Relaxed structures: I41/a CaWO4(001) on Pbcm TlF(100)

1 cell of CaWO4(001) on 1 of TlF(100), with [010] along [001]; the film is strained by +2.6% and −3.4% in the plane and +0.2% along its normal. The learned potential PET-MAD placed the film on the substrate, for up to three pairs of terminations. DFT then relaxed up to 6 Å on each side of the interface, with the rest of the substrate held and the rest of the film rigid, and the same atoms of each slab alone.

The interface (7 Ca, 12 F, 28 O, 12 Tl and 7 W atoms), relaxed in r2SCAN+rVV10:
66
Lattice="5.0438 0 0 0 5.3555 0 0 0 50.4" pbc="T T F"
Tl 3.783 0.067 6.92
Tl 1.263 2.627 6.926
F 3.786 3.015 7.684
F 1.266 5.038 7.683
F 3.782 0.336 9.345
F 1.258 2.349 9.349
Tl 3.78 2.744 10.102
Tl 1.259 5.292 10.103
Tl 3.783 0.07 13.02
Tl 1.261 2.608 13.02
F 3.783 3.015 13.77
F 1.261 5.018 13.77
F 3.783 0.337 15.441
F 1.261 2.341 15.441
Tl 3.783 2.748 16.191
Tl 1.261 5.286 16.191
Tl 3.772 0.055 19.079
Tl 1.272 2.602 19.08
F 3.804 3.011 19.863
F 1.241 5.001 19.859
F 3.708 0.347 21.471
F 1.337 2.303 21.471
Tl 3.806 2.719 22.248
Tl 1.236 5.285 22.246
O 3.399 0.145 24.646
O 1.646 2.467 24.646
W 2.522 1.305 25.645
Ca 5.043 3.982 25.616
O 1.246 0.393 26.549
O 3.796 2.215 26.552
O 1.317 3.122 27.442
O 3.726 4.84 27.443
Ca 0 1.302 28.381
W 2.522 3.98 28.446
O 3.375 2.713 29.39
O 1.668 5.248 29.388
O 0.863 2.731 30.215
O 4.179 5.229 30.216
Ca 2.522 1.301 31.225
W 0 3.979 31.175
O 3.847 3.131 32.194
O 1.207 4.817 32.187
O 3.849 0.453 33.055
O 1.205 2.137 33.06
Ca 2.523 3.977 34.024
W 0 1.301 34.075
O 0.863 0.05 35.033
O 4.181 2.554 35.031
O 3.385 0.053 35.853
O 1.658 2.551 35.855
W 2.522 1.301 36.813
Ca 0.001 3.979 36.863
O 1.325 0.453 37.832
O 3.729 2.139 37.825
O 1.3 3.156 38.738
O 3.751 4.793 38.737
Ca 0.001 1.298 39.695
W 2.523 3.978 39.739
O 3.399 2.707 40.657
O 1.643 5.245 40.66
O 0.919 2.678 41.568
O 4.122 5.271 41.558
W 5.039 3.975 42.45
Ca 2.521 1.297 42.458
O 3.904 3.068 43.446
O 1.122 4.889 43.449

The strained slab of I41/a CaWO4(001) alone (7 Ca, 28 O and 7 W atoms), relaxed in r2SCAN+rVV10:
42
Lattice="5.0438 0 0 0 5.3555 0 0 0 32" pbc="T T F"
O 3.383 0.12 6.587
O 1.663 2.485 6.587
W 2.522 1.302 7.573
Ca 0 3.979 7.615
O 1.243 0.407 8.491
O 3.802 2.194 8.493
O 1.316 3.131 9.422
O 3.73 4.824 9.423
Ca 0.001 1.299 10.345
W 2.523 3.977 10.431
O 3.375 2.701 11.364
O 1.67 5.253 11.362
O 0.864 2.727 12.199
O 4.181 5.225 12.2
Ca 2.524 1.297 13.208
W 0.001 3.975 13.159
O 3.848 3.127 14.177
O 1.208 4.813 14.171
O 3.851 0.449 15.038
O 1.206 2.134 15.043
Ca 2.524 3.974 16.008
W 0.001 1.297 16.059
O 0.864 0.046 17.017
O 4.182 2.551 17.014
O 3.386 0.049 17.837
O 1.659 2.547 17.838
W 2.523 1.297 18.797
Ca 0.002 3.975 18.846
O 1.326 0.45 19.815
O 3.73 2.135 19.809
O 1.301 3.152 20.721
O 3.753 4.789 20.721
Ca 0.003 1.294 21.679
W 2.525 3.974 21.723
O 3.401 2.703 22.641
O 1.644 5.241 22.643
O 4.123 5.268 23.542
O 0.92 2.674 23.552
Ca 2.522 1.293 24.441
W 5.041 3.972 24.433
O 3.905 3.065 25.429
O 1.123 4.885 25.433
